Relaxed surfaces of Ba3CrN3Ag (P63/m)

Miller indices refer to the conventional cell with roughly a = 8.7 Å, c = 5.5 Å. A slab's termination, or an adsorbate's site, needn't be the most stable one. Unless it was free, the lattice is the bulk crystal's, which may come from another functional.

A (10-11) slab with Ba8 beyond the crystal's formula (12 Ag, 44 Ba, 12 Cr and 36 N atoms), relaxed in r2SCAN:
104
Lattice="10.4987 0 0 2.6576 16.3647 0 0 0 32.2686" pbc="T T F"
Ba 8.698 0.514 8.207
Ba 0.697 3.749 8.893
Ba 5.023 4.411 9.055
Ag 2.693 1.276 9.153
Ba 10.218 12.644 9.777
Ba 8.038 7.002 9.954
Ba 3.684 14.721 9.959
Ba 1.538 7.211 10.517
N 9.435 0.412 10.602
Ba 7.772 15.582 10.64
N 6.007 8.509 10.851
Ba 3.998 10.298 11.113
N 5.812 5.641 11.172
Ag 4.116 2.148 11.335
N 1.099 4.539 11.289
Cr 5.108 7.182 11.398
Ag 10.858 10.054 11.425
N 7.817 12.908 11.438
Ba 7.582 2.387 11.512
N 11.913 13.963 11.478
Cr 11.296 15.545 11.506
N 5.399 14.587 11.988
Cr 10.165 4.887 12.139
N 9.494 6.458 12.081
N 3.567 7.446 12.116
Cr 6.224 13.081 12.07
Ba 0.821 1.676 12.287
Ba 7.61 10.045 12.305
N 9.868 15.869 12.372
N 5.463 11.757 12.819
N 9.377 3.634 12.987
Ba 3.217 4.874 13.045
Ba 9.674 13.183 13.354
Ba 7.246 5.591 13.603
Ba 3.22 13.634 13.596
Ag 12.075 10.749 13.725
Ag 5.308 2.482 13.831
Ba 10.354 7.917 14.243
Ba 6.269 15.982 14.3
Ba 3.776 8.379 14.73
N 1.497 1.58 14.94
Ba 7.619 0.235 14.978
N 8.205 9.875 14.955
Ba 6.087 11.638 15.53
Ba 10.052 3.496 15.617
N 3.533 5.717 15.634
N 8.141 7.015 15.729
Cr 7.408 8.554 15.687
Cr 0.697 0.322 15.776
N 4.02 15.112 15.769
N 10.081 13.958 15.892
Ag 6.644 3.183 16.134
Ag 2.723 11.366 16.134
N 5.865 8.774 16.376
Cr 2.093 6.045 16.493
N 1.427 7.619 16.499
N 7.804 15.717 16.539
N 9.755 0.65 16.634
Cr 8.538 14.178 16.582
Ba 3.236 2.871 16.651
Ba 9.859 11.094 16.738
N 1.293 4.787 17.328
Ba 5.669 6.132 17.29
N 7.74 12.857 17.314
Ba 12.17 14.353 17.539
Ba 9.676 6.75 17.968
Ba 5.592 14.814 18.026
Ag 7.98 3.885 18.438
Ag 3.87 11.983 18.544
Ba 6.042 0.776 18.665
Ba 2.227 9.098 18.673
Ba 6.272 9.549 18.914
Ba 10.071 1.493 19.224
N 3.911 2.733 19.282
N 10.483 10.975 19.449
N 6.078 6.863 19.896
Ba 1.969 4.691 19.982
Ba 8.336 12.687 19.964
Cr 3.123 1.48 20.129
Cr 9.721 9.65 20.198
N 12.378 15.285 20.153
N 6.452 16.274 20.188
N 10.547 8.145 20.281
Ba 5.706 3.98 20.757
Cr 4.649 7.187 20.763
N 4.033 8.769 20.791
N 8.129 9.824 20.83
Ag 5.088 12.678 20.844
Ag 9.172 4.219 20.934
Cr 10.838 15.549 20.871
N 1.691 1.828 20.979
N 7.476 0.726 21.097
Ba 11.948 12.434 21.155
N 9.939 14.223 21.417
Ba 8.173 7.15 21.628
N 3.854 5.955 21.667
Ba 3.909 15.52 21.751
Ba 1.763 8.011 22.31
Ba 7.908 15.73 22.314
Ba 5.728 10.087 22.492
Ag 10.595 5.091 23.115
Ba 8.265 1.956 23.213
Ba 2.092 2.618 23.376
Ba 4.59 5.853 24.061

A (10-11) slab with Ba5CrN3 beyond the crystal's formula (5 Ag, 20 Ba, 6 Cr and 18 N atoms), relaxed in r2SCAN:
49
Lattice="9.0731 0 0 4.5366 9.468 0 0 0 29.5404" pbc="T T F"
Ba 6.951 5.567 8.182
Ba 1.687 0.299 8.599
Ba 3.228 4.182 9.155
N 12.993 8.826 9.602
Ba 10.459 7.891 9.797
N 6.313 7.247 9.981
Ag 9.24 4.504 10.108
N 5.418 2.976 10.164
Cr 4.629 7.402 10.193
N 2.812 1.624 10.603
Cr 4.52 1.661 10.778
Ba 7.842 1.573 10.92
N 3.674 6.153 10.874
N 5.343 0.377 11.54
Ba 6.018 4.873 11.908
Ba 7.182 8.777 12.237
Ag 9.135 5.968 12.41
Ba 1.948 3.141 12.868
Ba 12.193 6.979 13.469
N 8.272 2.133 13.582
Ba 5.718 1.062 14.199
N 1.723 0.793 14.383
Cr 9.087 0.847 14.359
N 5.422 5.663 14.437
Ag 9.073 7.367 14.77
N 12.724 9.071 15.104
Cr 4.522 4.419 15.181
N 2.814 4.474 15.158
Ba 7.891 4.205 15.341
N 5.338 3.133 15.958
Ba 5.954 7.756 16.072
Ba 2.589 2.125 16.672
Ag 9.011 8.767 17.131
Ba 10.964 5.957 17.303
Ba 7.591 0.394 17.633
N 8.267 4.89 18.001
Ba 5.768 3.694 18.621
N 5.399 8.582 18.667
Cr 9.089 3.606 18.763
N 10.798 3.643 18.938
Cr 4.445 7.333 19.347
Ag 4.369 0.762 19.432
N 8.192 2.29 19.376
N 11.833 7.488 19.559
Ba 7.687 6.844 19.744
N 5.153 5.908 19.938
Ba 1.308 1.085 20.385
Ba 2.849 4.968 20.942
Ba 11.196 9.168 21.359

A (10-11) slab (12 Ag, 36 Ba, 12 Cr and 36 N atoms), relaxed in r2SCAN:
96
Lattice="10.4987 0 0 2.6576 16.3647 0 0 0 28.9512" pbc="T T F"
Ag 2.824 16.019 7.494
Ba 11.151 13.538 8.364
Ba 4.78 5.503 8.487
Ba 5.012 13.772 8.823
Ba 9.075 5.493 8.855
N 2.891 7.315 9.257
N 9.409 15.453 9.265
Ba 4.844 0.914 9.546
Ba 11.349 9.051 9.564
Ag 1.464 0.625 9.731
Ag 7.908 8.56 9.665
N 2.802 4.537 10.019
Cr 2.026 6.038 9.975
N 4.716 11.473 10.037
N 9.196 12.678 10.036
Cr 8.493 14.214 9.99
N 8.745 3.216 10.076
N 6.454 5.027 10.445
N 2.418 13.267 10.394
Ba 8.623 0.463 10.543
Cr 3.116 11.709 10.541
Cr 7.146 3.464 10.584
N 10.921 6.256 10.561
Ba 4.633 8.76 10.625
N 6.903 14.491 10.58
N 6.325 2.175 11.338
N 2.314 10.413 11.316
Ba 6.959 11.727 11.449
Ba 10.984 3.529 11.47
Ag 9.152 9.364 12.124
Ba 10.82 12.459 12.12
Ag 2.676 1.183 12.172
Ba 4.331 4.256 12.158
Ba 3.63 14.669 12.529
Ba 7.528 6.504 12.553
Ba 11.553 7.092 13.148
N 9.406 0.338 13.248
Ba 7.662 15.282 13.154
N 5.398 8.605 13.271
Ba 7.4 2.183 13.927
Ba 3.378 10.443 13.932
N 0.924 4.403 14.064
Cr 4.641 7.337 14.134
N 7.434 12.612 14.062
Cr 11.277 15.46 14.125
N 5.366 5.793 14.211
N 11.969 13.905 14.194
Ag 4.035 1.913 14.493
Ag 10.516 10.09 14.458
N 9.185 6.21 14.74
Cr 9.91 4.665 14.817
Cr 5.932 12.908 14.826
N 5.24 14.463 14.757
N 3.128 7.6 14.888
N 9.774 15.756 14.889
Ba 0.674 1.559 15.019
Ba 7.151 9.82 15.024
N 9.153 3.398 15.68
N 5.145 11.664 15.703
Ba 2.998 4.911 15.804
Ba 9.547 13.086 15.797
Ba 7.023 5.499 16.398
Ba 3.08 13.698 16.422
Ag 5.399 2.638 16.828
Ba 10.22 7.747 16.793
Ag 11.875 10.82 16.779
Ba 6.389 15.909 16.831
Ba 7.592 0.276 17.502
Ba 3.567 8.474 17.481
N 1.738 1.59 17.636
N 8.226 9.827 17.613
Ba 9.918 3.242 18.326
Cr 0.937 0.293 18.41
N 3.63 5.746 18.39
Cr 7.405 8.538 18.368
Ba 5.928 11.54 18.408
N 10.306 13.877 18.371
N 8.097 6.976 18.506
N 4.291 15.1 18.557
N 9.835 0.53 18.914
N 1.25 7.465 18.932
N 5.806 8.786 18.875
N 8.013 15.69 18.915
Cr 2.027 5.965 18.976
Cr 8.716 14.153 18.961
Ag 2.589 11.378 19.22
Ag 6.643 3.442 19.286
Ba 3.202 2.952 19.388
Ba 9.707 11.089 19.405
N 1.161 4.688 19.694
N 7.799 12.915 19.686
Ba 5.476 6.51 20.097
Ba 12.197 14.595 20.128
Ba 9.771 6.5 20.464
Ba 6.058 14.829 20.587
Ag 3.886 12.348 21.457

A (10-11) slab with Ba9Cr3N9 beyond the crystal's formula (3 Ag, 18 Ba, 6 Cr and 18 N atoms), relaxed in r2SCAN:
45
Lattice="9.0731 0 0 4.5366 9.468 0 0 0 28.3619" pbc="T T F"
Ba 1.698 0.008 8.121
Ba 3.32 4.027 8.619
N 12.802 8.735 8.985
Ba 10.331 7.702 9.262
Cr 4.469 7.383 9.707
N 6.159 7.385 9.749
N 5.324 2.779 9.766
N 2.721 1.478 10.082
Cr 4.428 1.435 10.276
Ba 7.764 1.493 10.31
N 3.553 6.038 10.264
N 5.256 0.136 11.02
Ba 6.086 4.912 11.14
Ag 9.183 5.785 11.812
Ba 7.092 8.672 11.851
Ba 1.945 3.075 12.277
Ba 12.201 6.982 12.857
N 8.234 2.077 12.966
Ba 5.703 1.069 13.652
N 5.481 5.658 13.75
Cr 9.031 0.839 13.84
N 1.663 0.812 13.909
Ag 9.073 7.367 14.181
Cr 4.578 4.427 14.522
N 2.874 4.455 14.453
N 12.665 9.077 14.612
Ba 7.907 4.198 14.71
N 5.376 3.19 15.396
Ba 5.946 7.753 15.505
Ba 2.591 2.191 16.085
Ba 11.054 6.063 16.511
Ag 8.963 8.95 16.55
Ba 7.524 0.354 17.222
N 8.354 5.131 17.342
Ba 5.845 3.774 18.052
Cr 9.182 3.831 18.086
N 5.52 8.696 18.098
N 1.815 3.788 18.28
N 8.285 2.488 18.596
N 11.987 7.35 18.613
Cr 4.605 7.352 18.655
Ba 7.816 7.033 19.1
N 5.344 5.999 19.377
Ba 1.217 1.24 19.743
Ba 2.838 5.259 20.241
